Relaxed point defects in Zn5Se4S (R3m)

Each is one defect in a periodic cell, named by the atoms that it adds and removes. Nearby atoms may have rearranged, and its site needn't be the most stable one. Unless it was free, the lattice is the bulk crystal's, which may come from another functional.

One S vacancy (S6Se28Zn35, charge +2), relaxed in r2SCAN:
69
Lattice="-7.9344 -6.8714 0 1.9836 -10.3071 0 0 -2.2905 16.1998" pbc="T T T"
S -0.045 -11.469 0.725
S -3.905 -11.404 0.731
S -5.939 -8.099 0.725
S -2.06 -7.994 0.728
S -3.916 -4.603 0.721
S 0.009 -4.541 0.723
Zn 0.029 -11.485 3.078
Zn -3.911 -11.446 3.086
Zn -5.97 -8.071 3.081
Zn -2.024 -7.972 3.079
Zn -0.043 -4.586 3.074
Zn -3.961 -4.537 3.074
Zn -5.96 -14.887 3.658
Se -1.962 -12.592 3.914
Se -5.941 -12.548 3.88
Se -3.964 -9.167 3.895
Se -0.049 -9.186 3.88
Se -5.916 -5.764 3.876
Se -1.999 -5.716 3.903
Se 0.003 -2.309 3.915
Zn -3.951 -16.049 6.376
Zn -5.95 -12.56 6.38
Zn -1.985 -12.601 6.378
Zn -3.968 -9.161 6.356
Zn -0.028 -9.176 6.379
Zn -1.984 -5.722 6.372
Zn -0.011 -2.29 6.379
Se -5.952 -17.176 7.166
Se -3.974 -13.748 7.161
Se -5.948 -10.289 7.182
Se -1.995 -10.317 7.184
Se -3.954 -6.881 7.177
Se 0.01 -6.876 7.155
Se -1.984 -3.44 7.182
Zn -5.951 -17.176 9.621
Zn -3.975 -13.745 9.613
Zn -5.948 -10.303 9.625
Zn -1.984 -10.309 9.627
Zn -3.971 -6.879 9.62
Zn 0.008 -6.878 9.604
Zn -1.986 -3.427 9.623
Se -1.984 -14.893 10.433
Se -3.964 -11.46 10.446
Se -1.974 -8.017 10.438
Se 0.004 -4.588 10.43
Se -5.947 -14.893 10.46
Se 0.008 -11.45 10.46
Se -5.952 -8.016 10.461
Zn -1.976 -14.903 12.843
Zn -0.015 -4.577 12.842
Zn -5.946 -14.836 12.88
Zn -3.967 -11.454 12.866
Zn -0.039 -11.476 12.88
Zn -5.905 -8.041 12.881
Zn -1.97 -8.003 12.851
Se -3.975 -16.046 13.727
Se -5.955 -12.576 13.728
Se -1.993 -12.62 13.728
Se -3.94 -9.168 13.733
Se 0.026 -9.172 13.726
Se -1.977 -5.727 13.748
Se 0.004 -2.277 13.73
Zn -3.398 -15.711 15.994
Zn -0.563 -8.837 15.993
Zn -0.008 -2.946 15.997
Zn -5.894 -12.656 16.141
Zn -1.968 -12.527 16.145
Zn -4.046 -9.176 16.15
Zn -1.973 -5.72 16.192

One S vacancy (S6Se28Zn35, charge -2), relaxed in r2SCAN:
69
Lattice="-7.9344 -6.8714 0 1.9836 -10.3071 0 0 -2.2905 16.1998" pbc="T T T"
Zn -5.348 -16.569 0.035
Zn -4.112 -14.431 0.05
Zn -5.894 -10.37 0.082
Zn -2.046 -10.432 0.093
Zn -3.921 -6.9 0.066
Zn -1.94 -3.27 0.069
Zn 0.069 -6.921 0.368
S -4.008 -11.651 0.687
S 0.047 -11.326 0.686
S -5.87 -8.081 0.716
S -2.059 -8.119 0.719
S -3.828 -4.599 0.706
S -0.026 -4.479 0.718
Zn -6.449 -14.603 2.15
Zn -4.012 -11.485 2.994
Zn -0.026 -11.405 2.985
Zn -2.005 -8.067 3.04
Zn -5.939 -7.942 3.043
Zn -4.005 -4.615 3.033
Zn 0.021 -4.533 3.039
Se -4.094 -15.945 3.76
Se -5.973 -12.651 3.831
Se 0.035 -9.129 3.839
Se -1.983 -12.597 3.871
Se -3.998 -9.191 3.901
Se -1.981 -5.738 3.872
Se -0.008 -2.247 3.888
Zn -3.984 -16.026 6.179
Zn -5.955 -12.616 6.255
Zn -1.997 -12.59 6.301
Zn -3.975 -9.175 6.325
Zn 0.007 -9.153 6.261
Zn -1.982 -5.73 6.302
Zn -0.013 -2.277 6.311
Se -3.982 -6.868 7.143
Se -5.942 -17.166 7.164
Se -3.973 -13.756 7.161
Se -5.963 -10.329 7.159
Se -1.971 -10.304 7.179
Se 0.002 -6.876 7.183
Se -1.989 -3.435 7.183
Zn -5.955 -17.175 9.617
Zn -3.983 -13.761 9.615
Zn -5.953 -10.327 9.603
Zn -1.973 -10.299 9.632
Zn -3.957 -6.871 9.599
Zn -0.001 -6.874 9.634
Zn -1.987 -3.421 9.637
Se -5.94 -8.029 10.427
Se -5.958 -14.9 10.508
Se -1.985 -14.894 10.468
Se -3.96 -11.465 10.463
Se 0.008 -11.444 10.516
Se -1.977 -8.017 10.51
Se 0.003 -4.579 10.485
Zn -1.995 -14.895 12.944
Zn -3.968 -11.463 12.94
Zn -5.957 -8.014 12.883
Zn -5.963 -14.923 12.997
Zn 0.017 -11.436 13.013
Zn -1.939 -8.031 13.011
Zn 0.006 -4.563 12.968
Se -3.956 -16.062 13.775
Se -5.944 -12.607 13.775
Se -1.988 -12.612 13.774
Se -3.964 -9.166 13.759
Se -1.978 -5.715 13.77
Se 0.034 -2.279 13.801
Se 0.025 -9.18 13.939

One S vacancy (S6Se28Zn35, charge +1, atomic moments summing to 0.4 μB), relaxed in r2SCAN:
69
Lattice="-7.9344 -6.8714 0 1.9836 -10.3071 0 0 -2.2905 16.1998" pbc="T T T"
S -0.041 -11.466 0.736
S -3.938 -11.419 0.733
S -5.94 -8.066 0.732
S -2.043 -8.014 0.736
S -3.922 -4.595 0.729
S 0.005 -4.534 0.733
Zn -5.921 -14.878 2.941
Zn -3.96 -11.445 3.083
Zn 0.001 -11.449 3.09
Zn -5.96 -8.028 3.087
Zn -1.985 -8.014 3.09
Zn -3.966 -4.58 3.079
Zn -0.007 -4.583 3.087
Se 0.041 -9.141 3.845
Se -5.943 -12.616 3.855
Se -1.979 -12.601 3.897
Se -3.966 -9.162 3.904
Se -5.961 -5.727 3.861
Se -1.98 -5.73 3.901
Se -0.002 -2.294 3.905
Zn -3.973 -16.037 6.331
Zn -5.944 -12.601 6.327
Zn 0.006 -9.157 6.322
Zn -1.983 -12.599 6.353
Zn -3.966 -9.162 6.358
Zn -1.984 -5.725 6.358
Zn -0.002 -2.291 6.359
Se -5.948 -17.178 7.173
Se -3.965 -13.75 7.169
Se -5.946 -10.313 7.17
Se -1.97 -10.308 7.166
Se -3.968 -6.873 7.172
Se 0.012 -6.874 7.165
Se -1.981 -3.437 7.183
Zn -5.949 -17.177 9.622
Zn -3.966 -13.746 9.619
Zn -5.95 -10.309 9.615
Zn -1.977 -10.303 9.612
Zn -3.967 -6.873 9.616
Zn 0.011 -6.873 9.615
Zn -1.987 -3.428 9.628
Se -3.958 -11.454 10.446
Se -5.943 -14.892 10.468
Se -1.981 -14.894 10.46
Se 0.006 -11.45 10.47
Se -5.947 -8.02 10.461
Se -1.974 -8.016 10.452
Se 0.004 -4.583 10.453
Zn -5.943 -14.862 12.902
Zn -1.994 -14.906 12.89
Zn -3.966 -11.452 12.878
Zn -0.026 -11.47 12.904
Zn -5.927 -8.024 12.895
Zn -1.972 -8.01 12.881
Zn -0.004 -4.57 12.881
Se -5.949 -12.585 13.743
Se -1.991 -12.615 13.742
Se -3.953 -9.167 13.743
Se -1.976 -5.724 13.747
Se -3.985 -16.051 13.781
Se 0.023 -9.173 13.76
Se 0.004 -2.272 13.763
Zn -0.383 -8.939 16.109
Zn -0.011 -2.707 16.118
Zn -3.695 -15.885 16.172
Zn -5.915 -12.628 16.176
Zn -1.981 -12.567 16.176
Zn -4.016 -9.16 16.183
Zn -1.978 -5.713 16.197

One Se vacancy (S7Se27Zn35, charge +2), relaxed in r2SCAN:
69
Lattice="-7.9344 -6.8714 0 1.9836 -10.3071 0 0 -2.2905 16.1998" pbc="T T T"
Zn -3.989 -13.773 0.065
Zn -1.982 -10.266 0.064
Zn 1.948 -10.328 0.065
Zn -3.928 -6.868 0.065
Zn 0.034 -6.887 0.065
Zn -2 -3.404 0.06
Zn -5.95 -10.305 0.555
S -5.947 -14.912 0.722
S -3.964 -11.46 0.704
S -0.019 -11.448 0.718
S -5.942 -8.014 0.706
S -1.963 -8.002 0.725
S -3.963 -4.58 0.702
S -0.001 -4.581 0.71
Zn -5.951 -14.892 3.075
Zn -3.953 -11.468 3.086
Zn -0.005 -11.446 3.07
Zn -5.946 -7.989 3.087
Zn -1.981 -8.023 3.077
Zn -3.971 -4.58 3.051
Zn -0.023 -4.589 3.089
Se -5.951 -12.599 3.876
Se -1.974 -12.608 3.881
Se -3.968 -9.169 3.875
Se 0.008 -9.165 3.886
Se -5.944 -5.716 3.887
Se -1.995 -5.735 3.881
Se 0.006 -2.287 3.868
Zn -3.969 -16.037 6.329
Zn -5.95 -12.599 6.327
Zn -1.986 -12.598 6.325
Zn -3.97 -9.161 6.324
Zn -0.002 -9.157 6.327
Zn -1.986 -5.723 6.327
Zn 0.001 -2.294 6.315
Se -5.951 -17.187 7.138
Se -1.98 -10.311 7.146
Se -3.963 -6.876 7.147
Se -1.979 -3.433 7.147
Se -3.965 -13.747 7.152
Se -5.948 -10.31 7.153
Se 0.002 -6.871 7.155
Zn -5.97 -17.179 9.554
Zn -3.92 -13.772 9.572
Zn -1.967 -10.321 9.563
Zn -5.949 -10.248 9.575
Zn -3.97 -6.872 9.568
Zn -0.054 -6.898 9.575
Zn -1.985 -3.413 9.564
Se -5.95 -14.866 10.405
Se -1.958 -14.898 10.445
Se -3.981 -11.468 10.408
Se -5.958 -7.989 10.443
Se -2.003 -8.04 10.445
Se 0.022 -4.591 10.405
Se 0.009 -11.453 10.478
Zn -5.964 -15.422 12.687
Zn -3.502 -11.196 12.691
Zn -0.474 -4.31 12.689
Zn -2.01 -14.901 12.86
Zn 0.017 -11.445 12.927
Zn -5.922 -8.016 12.857
Zn -2.002 -7.997 12.861
Se -3.961 -16.033 13.781
Se -1.966 -12.628 13.782
Se -3.972 -9.157 13.782
Se -0.033 -9.139 13.783
Se -2.004 -5.742 13.778
Se 0.043 -2.278 13.784

One Se vacancy (S7Se27Zn35, charge -2), relaxed in r2SCAN:
69
Lattice="-7.9344 -6.8714 0 1.9836 -10.3071 0 0 -2.2905 16.1998" pbc="T T T"
Zn -3.971 -13.755 0.006
Zn -5.946 -10.315 0.005
Zn -1.983 -10.3 0.03
Zn -0.005 -6.879 0.018
Zn -1.969 -3.415 0.01
S -5.956 -14.895 0.728
S -3.963 -11.467 0.719
S 0.009 -11.436 0.729
S -5.929 -8.023 0.665
S -3.945 -4.583 0.683
S 0.009 -4.587 0.707
S -1.968 -8.02 0.767
Zn -5.926 -8.018 3.014
Zn -3.946 -4.596 3.042
Zn -5.957 -14.955 3.102
Zn -3.952 -11.479 3.086
Zn 0.049 -11.418 3.108
Zn 0.032 -4.576 3.067
Zn -1.883 -8.068 3.17
Se -5.93 -12.631 3.899
Se -1.952 -12.624 3.898
Se -3.934 -9.177 3.895
Se -5.908 -5.75 3.854
Se -1.946 -5.728 3.899
Se 0.052 -2.297 3.868
Se 0.079 -9.212 4.13
Zn -7.517 -8.493 6.345
Zn -6.258 -6.399 6.333
Zn -2.016 -12.762 6.405
Zn -5.893 -12.655 6.401
Zn -3.894 -9.153 6.394
Zn -1.875 -5.565 6.387
Zn 0.342 -9.42 6.986
Se -4.017 -14.052 7.11
Se -5.908 -10.327 7.136
Se -3.879 -6.813 7.125
Se -1.772 -3.218 7.115
Se -1.993 -10.43 7.18
Se 0.01 -6.891 7.177
Zn 1.551 -10.064 8.994
Zn -4.037 -13.769 9.539
Zn -2.008 -3.362 9.544
Zn -2.042 -10.343 9.613
Zn -5.981 -10.224 9.565
Zn -4.032 -6.87 9.56
Zn -0.011 -6.815 9.608
Se -6.132 -7.895 10.273
Se -1.996 -14.859 10.42
Se -4.039 -11.468 10.443
Se -2.023 -8.009 10.434
Se -5.997 -14.884 10.465
Se -0.031 -11.421 10.474
Se -0.028 -4.529 10.453
Zn -6.007 -7.977 12.724
Zn -5.97 -14.884 12.881
Zn -2.004 -14.865 12.86
Zn -3.992 -11.451 12.878
Zn -0.024 -11.443 12.888
Zn -2.007 -8.008 12.868
Zn -0.017 -4.559 12.883
Se -3.976 -16.036 13.735
Se -4.015 -9.14 13.698
Se -1.998 -5.71 13.742
Se -0.001 -2.268 13.734
Se -5.969 -12.594 13.751
Se -2.004 -12.59 13.766
Se -0.023 -9.153 13.759
Zn -7.925 -9.152 16.196
Zn -3.954 -9.165 16.181

One Se vacancy (S7Se27Zn35, charge +1, atomic moments summing to 0.4 μB), relaxed in r2SCAN:
69
Lattice="-7.9344 -6.8714 0 1.9836 -10.3071 0 0 -2.2905 16.1998" pbc="T T T"
Zn -3.984 -13.758 0.016
Zn -1.982 -10.279 0.014
Zn 1.958 -10.313 0.024
Zn -3.949 -6.866 0.02
Zn 0.019 -6.883 0.018
Zn -2.005 -3.418 0.018
Zn -5.955 -10.302 0.325
S -5.948 -14.901 0.704
S -3.969 -11.451 0.688
S -0.014 -11.45 0.701
S -5.95 -8.018 0.694
S -1.972 -8.003 0.7
S -3.971 -4.581 0.698
S -0.001 -4.579 0.689
Zn -5.956 -14.889 3.045
Zn -0.006 -11.446 3.043
Zn -1.984 -8.011 3.041
Zn -3.974 -4.578 3.04
Zn -3.963 -11.451 3.055
Zn -5.953 -8.006 3.06
Zn -0.01 -4.582 3.052
Se -5.95 -12.597 3.874
Se -1.981 -12.6 3.875
Se -3.965 -9.16 3.877
Se 0 -9.162 3.878
Se -5.95 -5.723 3.88
Se -1.987 -5.726 3.874
Se 0.001 -2.29 3.872
Zn -3.971 -16.041 6.329
Zn -5.948 -12.599 6.329
Zn -1.981 -12.596 6.327
Zn -3.966 -9.159 6.33
Zn -0.003 -9.16 6.328
Zn -1.984 -5.718 6.325
Zn -0.004 -2.29 6.325
Se -5.951 -17.182 7.161
Se -3.96 -13.749 7.152
Se -5.949 -10.307 7.155
Se -1.981 -10.312 7.166
Se -3.961 -6.872 7.159
Se 0.001 -6.872 7.155
Se -1.979 -3.434 7.168
Zn -5.955 -17.181 9.603
Zn -3.943 -13.757 9.587
Zn -5.946 -10.288 9.595
Zn -1.983 -10.314 9.607
Zn -3.963 -6.869 9.599
Zn -0.019 -6.884 9.592
Zn -1.977 -3.43 9.61
Se -5.944 -14.87 10.434
Se -3.98 -11.472 10.444
Se 0.027 -4.596 10.444
Se -1.968 -14.892 10.459
Se 0.007 -11.454 10.468
Se -5.947 -8.008 10.453
Se -1.986 -8.03 10.456
Zn -5.946 -14.935 12.834
Zn -0.074 -4.555 12.848
Zn -1.963 -14.88 12.897
Zn -3.94 -11.452 12.852
Zn 0.025 -11.446 12.913
Zn -2.007 -8.059 12.892
Zn -5.95 -7.99 12.887
Se -3.976 -15.992 13.753
Se -1.996 -12.587 13.752
Se -4.006 -9.204 13.756
Se 0.027 -9.127 13.754
Se -1.961 -5.768 13.756
Se 0.036 -2.314 13.762

One Se vacancy (S7Se27Zn35, charge -1, atomic moments summing to 0.6 μB), relaxed in r2SCAN:
69
Lattice="-7.9344 -6.8714 0 1.9836 -10.3071 0 0 -2.2905 16.1998" pbc="T T T"
Zn -5.942 -17.169 -0.002
Zn -3.968 -13.755 0.005
Zn -1.972 -10.298 0.018
Zn 0.001 -6.869 0.02
Zn -1.98 -3.424 0.025
S -5.953 -14.893 0.733
S -3.955 -11.462 0.703
S 0.014 -11.44 0.734
S -5.934 -8.029 0.677
S -3.959 -4.593 0.712
S 0.008 -4.576 0.729
S -1.962 -8.019 0.757
Zn -5.919 -8.028 3.019
Zn -5.957 -14.942 3.096
Zn -3.941 -11.47 3.06
Zn 0.044 -11.417 3.099
Zn -1.89 -8.065 3.142
Zn -3.963 -4.603 3.07
Zn 0.032 -4.556 3.087
Se -5.926 -12.615 3.893
Se -1.953 -12.623 3.898
Se -3.925 -9.179 3.895
Se -5.938 -5.769 3.911
Se -1.947 -5.733 3.894
Se 0.05 -2.264 3.924
Se 0.079 -9.206 4.12
Zn -4.313 -16.522 6.39
Zn -2.002 -12.751 6.382
Zn -5.933 -12.61 6.37
Zn -3.87 -9.154 6.375
Zn -7.662 -8.557 6.405
Zn -1.9 -5.632 6.357
Zn 0.389 -9.439 6.831
Se -4.034 -13.977 7.118
Se -5.925 -10.267 7.132
Se -3.95 -6.819 7.124
Se -1.79 -3.275 7.125
Se -1.936 -10.418 7.179
Se 0.024 -6.935 7.177
Zn -6.223 -17.033 9.06
Zn -4.028 -13.752 9.557
Zn -2.038 -10.333 9.615
Zn -5.982 -10.234 9.57
Zn -4.028 -6.866 9.568
Zn -0.026 -6.827 9.614
Zn -2.005 -3.391 9.563
Se -6.122 -7.903 10.28
Se -5.996 -14.911 10.413
Se -2 -14.862 10.423
Se -4.033 -11.457 10.434
Se -0.007 -11.416 10.423
Se -2.031 -8.009 10.437
Se -0.02 -4.545 10.45
Zn -6.009 -7.978 12.753
Zn -5.965 -14.906 12.861
Zn -1.996 -14.86 12.871
Zn -3.992 -11.452 12.879
Zn -0.003 -11.432 12.87
Zn -2.013 -8.006 12.883
Zn -0.019 -4.566 12.889
Se -3.971 -16.034 13.73
Se -5.967 -12.611 13.731
Se -1.989 -12.577 13.745
Se -0.019 -9.15 13.749
Se -4.019 -9.146 13.701
Se -0.001 -2.273 13.731
Se -2 -5.713 13.753
Zn -5.946 -12.61 16.195
Zn -3.958 -9.167 16.188

One Zn vacancy (S7Se28Zn34, charge -2), relaxed in r2SCAN:
69
Lattice="-7.9344 -6.8714 0 1.9836 -10.3071 0 0 -2.2905 16.1998" pbc="T T T"
S -5.952 -14.889 0.698
S -3.97 -11.455 0.702
S -0.002 -11.45 0.696
S -5.949 -8.017 0.696
S -1.978 -8.019 0.699
S -3.961 -4.578 0.698
S -0.001 -4.585 0.702
Zn -5.954 -14.89 3.035
Zn -3.968 -11.451 3.043
Zn 0.004 -11.447 3.038
Zn -5.958 -8.012 3.038
Zn -1.988 -8.008 3.038
Zn -3.968 -4.574 3.038
Zn 0.004 -4.581 3.041
Se -5.945 -12.601 3.897
Se -1.979 -12.595 3.893
Se -3.968 -9.161 3.89
Se -0.002 -9.159 3.88
Se -5.945 -5.723 3.88
Se -1.982 -5.723 3.894
Se 0.004 -2.295 3.884
Zn -4.051 -16.076 6.368
Zn -5.95 -12.596 6.389
Zn -1.986 -12.591 6.382
Zn -3.968 -9.158 6.379
Zn 0.078 -9.204 6.372
Zn -1.987 -5.723 6.385
Zn -0.002 -2.195 6.377
Se -3.964 -13.751 7.185
Se -5.954 -10.301 7.187
Se -1.974 -10.301 7.187
Se -3.976 -6.866 7.182
Se 0.001 -6.883 7.187
Se -1.973 -3.429 7.184
Se -5.949 -17.176 7.274
Zn -4.058 -13.785 9.687
Zn -1.911 -10.373 9.686
Zn -5.94 -10.208 9.69
Zn -4.026 -6.933 9.683
Zn 0.089 -6.898 9.689
Zn -2.003 -3.342 9.688
Se -5.95 -15.025 10.409
Se -1.981 -14.892 10.446
Se -3.969 -11.46 10.447
Se 0.118 -11.39 10.408
Se -1.972 -8.026 10.443
Se -6.057 -7.942 10.406
Se 0.003 -4.576 10.447
Zn -5.953 -14.873 12.782
Zn -0.017 -11.458 12.78
Zn -5.938 -8.018 12.781
Zn -2.007 -14.895 12.873
Zn -3.975 -11.453 12.875
Zn -1.975 -8.028 12.871
Zn -0.004 -4.561 12.873
Se -3.977 -16.039 13.738
Se -5.955 -12.599 13.739
Se -1.983 -12.601 13.734
Se -3.969 -9.16 13.742
Se 0.011 -9.168 13.73
Se -1.984 -5.729 13.735
Se 0.003 -2.278 13.731
Zn -3.972 -16.035 16.168
Zn -5.956 -12.594 16.178
Zn -1.993 -12.599 16.174
Zn -3.965 -9.163 16.184
Zn 0.002 -9.161 16.16
Zn -1.983 -5.721 16.178
Zn -0.002 -2.288 16.162

One Zn vacancy (S7Se28Zn34, charge -1, atomic moments summing to 0.7 μB), relaxed in r2SCAN:
69
Lattice="-7.9344 -6.8714 0 1.9836 -10.3071 0 0 -2.2905 16.1998" pbc="T T T"
S -5.95 -14.886 0.701
S -3.966 -11.454 0.701
S 0.002 -11.453 0.697
S -5.948 -8.021 0.696
S -1.981 -8.018 0.703
S -3.961 -4.583 0.703
S 0.001 -4.585 0.706
Zn -5.954 -14.893 3.037
Zn -3.968 -11.45 3.042
Zn 0.002 -11.447 3.037
Zn -5.956 -8.015 3.036
Zn -1.987 -8.011 3.041
Zn -3.973 -4.578 3.043
Zn 0.003 -4.578 3.044
Se -5.947 -12.6 3.89
Se -1.981 -12.597 3.89
Se -3.968 -9.161 3.89
Se -0.001 -9.161 3.884
Se -5.951 -5.73 3.885
Se -1.983 -5.724 3.891
Se 0.002 -2.289 3.884
Zn -4.059 -16.09 6.356
Zn -5.958 -12.585 6.362
Zn -1.986 -12.596 6.361
Zn -3.97 -9.156 6.36
Zn 0.078 -9.211 6.357
Zn -1.99 -5.725 6.36
Zn 0.003 -2.179 6.353
Se -3.976 -13.754 7.168
Se -5.96 -10.292 7.18
Se -1.982 -10.304 7.178
Se -3.98 -6.862 7.176
Se -0.005 -6.879 7.175
Se -1.968 -3.426 7.173
Se -5.961 -17.171 7.304
Zn -4.015 -13.807 9.63
Zn -1.934 -10.36 9.649
Zn -4.031 -6.932 9.65
Zn 0.045 -6.901 9.645
Zn -1.961 -3.366 9.636
Zn -5.921 -10.195 9.654
Se -5.967 -14.986 10.434
Se -1.963 -14.882 10.448
Se -3.98 -11.486 10.445
Se 0.085 -11.389 10.432
Se -1.992 -8.026 10.449
Se -6.072 -7.922 10.418
Se 0.027 -4.573 10.447
Zn -5.95 -14.887 12.833
Zn -0.001 -11.449 12.829
Zn -5.932 -8.02 12.801
Zn -1.995 -14.892 12.89
Zn -3.968 -11.458 12.888
Zn -1.978 -8.029 12.889
Zn -0.002 -4.562 12.889
Se -3.966 -16.042 13.743
Se -5.951 -12.605 13.737
Se -1.973 -12.6 13.737
Se -3.969 -9.169 13.742
Se 0.011 -9.165 13.745
Se -1.979 -5.731 13.739
Se 0.012 -2.28 13.74
Zn -5.948 -19.464 16.184
Zn -3.967 -16.035 16.187
Zn -5.955 -12.598 16.192
Zn -1.987 -12.596 16.193
Zn -3.968 -9.164 16.194
Zn 0 -9.16 16.19
Zn -1.983 -5.725 16.194

One interstitial S atom (S8Se28Zn35, charge -2), loosely relaxed in r2SCAN:
71
Lattice="-7.9344 -6.8714 0 1.9836 -10.3071 0 0 -2.2905 16.1998" pbc="T T T"
Zn -5.803 -10.775 0.05
Zn -1.981 -10.293 0.036
Zn -0.52 -6.774 0.035
Zn -1.606 -3.057 0.054
S -5.952 -5.677 0.494
S -3.775 -11.681 0.714
S 0.104 -11.172 0.717
S -2.307 -8.054 0.72
S 0.013 -4.61 0.68
S -6.044 -8.673 0.754
S 1.381 -7.675 0.751
S -3.322 -4.282 0.76
Zn -6.021 -14.864 2.924
Zn -5.967 -8.09 2.94
Zn -3.912 -4.56 2.931
Zn -3.939 -11.495 3.036
Zn 0.005 -11.41 3.035
Zn -2.037 -8.041 3.035
Zn -0.003 -4.594 2.995
Se -5.956 -5.735 3.797
Se -5.942 -12.592 3.904
Se -1.951 -12.601 3.921
Se -3.986 -9.206 3.92
Se -0.029 -9.145 3.93
Se -1.969 -5.761 3.905
Se -0.03 -2.308 3.904
Zn -3.974 -16.032 6.207
Zn -5.945 -12.596 6.325
Zn -1.982 -12.594 6.339
Zn -3.973 -9.175 6.333
Zn -0.016 -9.164 6.341
Zn -1.976 -5.74 6.324
Zn -0.021 -2.293 6.32
Se -3.979 -6.873 7.146
Se -5.942 -17.177 7.152
Se -3.965 -13.761 7.161
Se -5.96 -10.31 7.183
Se -1.99 -10.312 7.207
Se 0.009 -6.875 7.197
Se -1.981 -3.45 7.191
Zn -5.939 -17.183 9.594
Zn -3.98 -13.767 9.604
Zn -5.948 -10.295 9.622
Zn -1.996 -10.29 9.644
Zn -3.979 -6.866 9.587
Zn 0.005 -6.869 9.641
Zn -1.965 -3.435 9.63
Se -1.97 -14.885 10.434
Se -3.97 -11.478 10.44
Se 0.002 -11.445 10.438
Se -5.952 -14.911 10.473
Se -5.944 -8.011 10.459
Se -1.997 -7.995 10.466
Se 0.025 -4.579 10.478
Zn -1.944 -14.867 12.891
Zn -3.972 -11.474 12.902
Zn -0.015 -11.428 12.9
Zn -2.016 -7.976 12.945
Zn -5.962 -14.922 12.952
Zn -5.948 -8.004 12.953
Zn 0.045 -4.564 12.951
Se -3.908 -16.009 13.711
Se -1.975 -12.591 13.749
Se -3.977 -9.2 13.719
Se -0.062 -9.152 13.743
Se -0.022 -2.255 13.719
Se -5.919 -12.651 13.751
Se -1.936 -5.67 13.752
Zn -3.405 -16.168 16.162
Zn 1.885 -12.101 16.184
Zn -4.388 -9.487 16.191

One interstitial S atom (S8Se28Zn35, charge -1, atomic moments summing to 0.7 μB), loosely relaxed in r2SCAN:
71
Lattice="-7.9344 -6.8714 0 1.9836 -10.3071 0 0 -2.2905 16.1998" pbc="T T T"
Zn -5.824 -10.524 0.005
Zn -1.943 -10.226 0.025
Zn -4.313 -6.751 0.063
S -4.3 -15.613 0.479
S -3.817 -11.519 0.708
S 0.006 -11.437 0.711
S -6.01 -8.366 0.72
S -2.263 -7.976 0.701
S 0.101 -4.621 0.707
S -3.486 -4.475 0.727
S 1.13 -8.2 0.916
Zn -3.945 -11.495 3.042
Zn -0.005 -11.454 3.038
Zn -5.965 -8.078 3.003
Zn -2.013 -8.046 3.014
Zn -3.934 -4.589 2.995
Zn 0.009 -4.607 3.035
Zn -6.047 -14.938 3.062
Se -5.956 -5.755 3.846
Se -5.937 -12.634 3.88
Se -1.97 -12.63 3.903
Se -3.98 -9.208 3.897
Se -1.966 -5.764 3.896
Se -0.016 -2.319 3.895
Se -0.081 -9.216 3.995
Zn -3.959 -16.06 6.27
Zn -5.942 -12.612 6.32
Zn -1.988 -12.622 6.334
Zn -3.966 -9.188 6.325
Zn -1.969 -5.754 6.325
Zn -0.001 -2.302 6.322
Zn -0.042 -9.208 6.398
Se -5.939 -17.194 7.165
Se -3.967 -13.773 7.168
Se -2.015 -10.352 7.22
Se -5.948 -10.324 7.169
Se -3.959 -6.894 7.155
Se 0.015 -6.896 7.183
Se -1.972 -3.457 7.158
Zn -5.933 -17.181 9.606
Zn -3.957 -13.742 9.618
Zn -5.927 -10.29 9.612
Zn -3.964 -6.865 9.598
Zn 0.012 -6.873 9.625
Zn -1.95 -3.417 9.593
Zn -1.993 -10.307 9.653
Se -1.943 -14.872 10.413
Se 0.015 -11.445 10.45
Se 0.031 -4.576 10.435
Se -5.935 -14.896 10.451
Se -3.964 -11.46 10.484
Se -5.934 -8.008 10.459
Se -1.983 -8.007 10.459
Zn -5.929 -14.862 12.906
Zn -1.913 -14.821 12.851
Zn -3.949 -11.415 12.945
Zn 0.02 -11.414 12.905
Zn -5.937 -7.972 12.935
Zn -1.998 -7.983 12.916
Zn 0.046 -4.555 12.881
Se -3.883 -15.955 13.656
Se -5.917 -12.597 13.74
Se -1.946 -12.559 13.749
Se -0.003 -9.122 13.726
Se -1.926 -5.681 13.714
Se 0.008 -2.277 13.709
Se -3.976 -9.129 13.774
Zn -3.43 -15.933 16.08
Zn -0.351 -9.078 16.171
Zn -1.685 -5.6 16.18
Zn 0 -2.327 16.181
